Relaxed surfaces of PdPtBi2 (P-3m1)

Miller indices refer to the conventional cell with roughly a = 4.3 Å, c = 5.6 Å. A slab's termination, or an adsorbate's site, needn't be the most stable one. Unless it was free, the lattice is the bulk crystal's, which may come from another functional.

A (11-20) slab with H added as an adsorbate (Bi8HPd4Pt4), relaxed in r2SCAN with the first 8 atoms held:
17
Lattice="5.6307 0 0 0 7.4956 0 0 0 20.9514" pbc="T T F"
Bi 4.167 2.382 5.959
Bi 1.464 5.114 5.959
Pd 0 0 6.265
Pt 2.815 0 6.323
Pd 0 3.748 7.993
Pt 2.815 3.748 8.038
Bi 1.409 1.295 8.239
Bi 4.222 6.2 8.239
Bi 1.421 5.071 10.156
Bi 4.187 2.494 10.297
Pt 2.811 0.006 10.422
Pd 5.627 0.032 10.456
Pt 2.8 3.936 12.264
Pd 5.598 3.91 12.252
Bi 1.472 1.441 12.451
Bi 4.172 6.322 12.601
H 1.471 4.523 13.109

A (11-20) slab with H added as an adsorbate (Bi8HPd4Pt4), relaxed in r2SCAN with the first 8 atoms held:
17
Lattice="5.6307 0 0 0 7.4956 0 0 0 20.9514" pbc="T T F"
Bi 4.167 2.382 5.959
Bi 1.464 5.114 5.959
Pd 0 0 6.265
Pt 2.815 0 6.323
Pd 0 3.748 7.993
Pt 2.815 3.748 8.038
Bi 1.409 1.295 8.239
Bi 4.222 6.2 8.239
Bi 4.203 2.499 10.254
Bi 1.428 4.996 10.254
Pd 0 0 10.421
Pt 2.815 0 10.439
Pd 0 3.748 12.258
Pt 2.815 3.748 12.33
Bi 1.44 1.326 12.51
Bi 4.191 6.17 12.51
H 2.815 3.748 13.916
